Relaxed structures: Cs2Ag2ZrSe4

The Ag and Zr atoms of Cs2Ag2ZrSe4 were arranged in different patterns on the sites that they share. All patterns used one cell of 18 atoms with 6 of these sites, and the atoms and the lattice relaxed.

Cs2Ag2ZrSe4 (C222), C222 order with 100% unlike pairs, relaxed in r2SCAN (VASP):
{"group": "C222", "cell": {"a": 6.334, "b": 14.527, "c": 6.321}, "sites": [["Ag", "2a", 0, 0, 0], ["Ag", "2c", 0, 0.5, 0.5], ["Cs", "4k", 0.25, 0.25, 0.2679], ["Se", "8l", 0.2315, 0.397, 0.7697], ["Zr", "2b", 0, 0.5, 0]]}

Cs2Ag2ZrSe4 (C222), C222 order with 100% unlike pairs, relaxed in PBEsol (VASP):
{"group": "C222", "cell": {"a": 6.218, "b": 14.236, "c": 6.209}, "sites": [["Ag", "2b", 0, 0.5, 0], ["Ag", "2d", 0, 0, 0.5], ["Cs", "4k", 0.25, 0.25, 0.7659], ["Se", "8l", 0.2353, 0.3956, 0.2659], ["Zr", "2c", 0, 0.5, 0.5]]}

Cs2Ag2ZrSe4 (started in C222), C222 order with 100% unlike pairs, relaxed in HSE06 (VASP):
{"group": "P2", "cell": {"a": 6.381, "b": 6.36, "c": 7.965, "beta": 113.6}, "sites": [["Ag", "1a", 0, 0, 0], ["Ag", "1c", 0.5, 0.5, 0], ["Cs", "1b", 0, 0.2653, 0.5], ["Cs", "1d", 0.5, 0.7347, 0.5], ["Se", "2e", 0.1695, 0.7724, 0.7953], ["Se", "2e", 0.3741, 0.2276, 0.2047], ["Zr", "1c", 0.5, 0, 0]]}

Cs2Ag2ZrSe4 (P1), relaxed in PBEsol (VASP):
18
Lattice="3.3286 -6.9551 -0.2927 6.0924 0.0088 6.0916 -6.8183 0.1829 6.8185" pbc="T T T"
Se 1.846 -1.777 1.2
Se 1.283 -5.446 1.895
Zr -0.248 -6.78 3.269
Se -1.636 -5.198 4.625
Cs 1.443 -2.91 4.565
Se 4.215 -5.326 4.832
Se 4.265 -0.871 4.867
Se -1.979 -1.31 5.046
Ag 5.916 -6.741 6.247
Ag -0.221 -6.805 6.307
Zr 2.818 -6.718 6.309
Cs 4.627 -2.921 7.639
Se 1.445 -5.183 7.721
Se 1.006 -1.312 8.097
Cs -2.169 -3.963 8.191
Ag -3.176 -0.26 9.303
Cs 1.025 -3.952 11.212
Ag -0.164 -0.266 12.301

Cs2Ag2ZrSe4 (P1), relaxed in HSE06 (VASP):
18
Lattice="3.4247 -7.2669 -0.3422 6.1929 0.0126 6.1694 -7.0565 0.2101 7.0317" pbc="T T T"
Se 1.951 -1.948 1.065
Se 1.206 -5.597 1.978
Zr -0.26 -7.002 3.333
Se -1.663 -5.497 4.74
Cs 1.438 -3.041 4.708
Se 4.249 -5.477 4.973
Se 4.309 -0.81 4.977
Se -2.024 -1.189 5.141
Ag 6.051 -6.958 6.295
Zr 2.865 -6.932 6.397
Ag -3.688 0.135 6.832
Cs 4.705 -2.999 7.741
Se 1.43 -5.486 7.812
Se 0.991 -1.197 8.251
Cs -2.387 -4.306 8.418
Ag -3.487 -0.476 9.622
Cs 1.022 -4.195 11.342
Ag -0.283 -0.324 12.54

Cs2Ag2ZrSe4 (C222), C222 order with 50% unlike pairs, relaxed in r2SCAN (VASP):
{"group": "C222", "cell": {"a": 6.026, "b": 14.929, "c": 6.273}, "sites": [["Ag", "2a", 0, 0, 0], ["Ag", "2b", 0, 0.5, 0], ["Cs", "4k", 0.25, 0.25, 0.2323], ["Se", "8l", 0.2407, 0.3976, 0.7299], ["Zr", "2c", 0, 0.5, 0.5]]}

Cs2Ag2ZrSe4 (C222), C222 order with 50% unlike pairs, relaxed in PBEsol (VASP):
{"group": "C222", "cell": {"a": 5.928, "b": 14.639, "c": 6.163}, "sites": [["Ag", "2a", 0, 0, 0], ["Ag", "2b", 0, 0.5, 0], ["Cs", "4k", 0.25, 0.25, 0.2312], ["Se", "8l", 0.2444, 0.396, 0.7322], ["Zr", "2c", 0, 0.5, 0.5]]}

Cs2Ag2ZrSe4 (started in C222), C222 order with 50% unlike pairs, relaxed in HSE06 (VASP):
{"group": "P2", "cell": {"a": 6.098, "b": 6.286, "c": 8.07, "beta": 112.18}, "sites": [["Ag", "1a", 0, 0.0001, 0], ["Ag", "1c", 0.5, 0, 0], ["Cs", "1b", 0, 0.2351, 0.5], ["Cs", "1d", 0.5, 0.7649, 0.5], ["Se", "2e", 0.1614, 0.7294, 0.7968], ["Se", "2e", 0.3645, 0.2705, 0.2032], ["Zr", "1c", 0.5, 0.5, 0]]}

Cs2Ag2ZrSe4 (C2), relaxed in PBEsol (VASP):
{"group": "C2", "cell": {"a": 12.086, "b": 12.543, "c": 7.85, "beta": 112.03}, "sites": [["Ag", "2a", 0, 0.2576, 0], ["Ag", "2a", 0, 0.4886, 0], ["Ag", "4c", 0.2407, 0.2612, 0.9711], ["Cs", "2b", 0, 0.1471, 0.5], ["Cs", "2b", 0, 0.606, 0.5], ["Cs", "4c", 0.2386, 0.3723, 0.4725], ["Se", "4c", 0.0635, 0.8716, 0.8059], ["Se", "4c", 0.0689, 0.3782, 0.7716], ["Se", "4c", 0.1726, 0.6256, 0.2044], ["Se", "4c", 0.1731, 0.119, 0.2001], ["Zr", "2a", 0, 0.0114, 0], ["Zr", "2a", 0, 0.7335, 0]]}
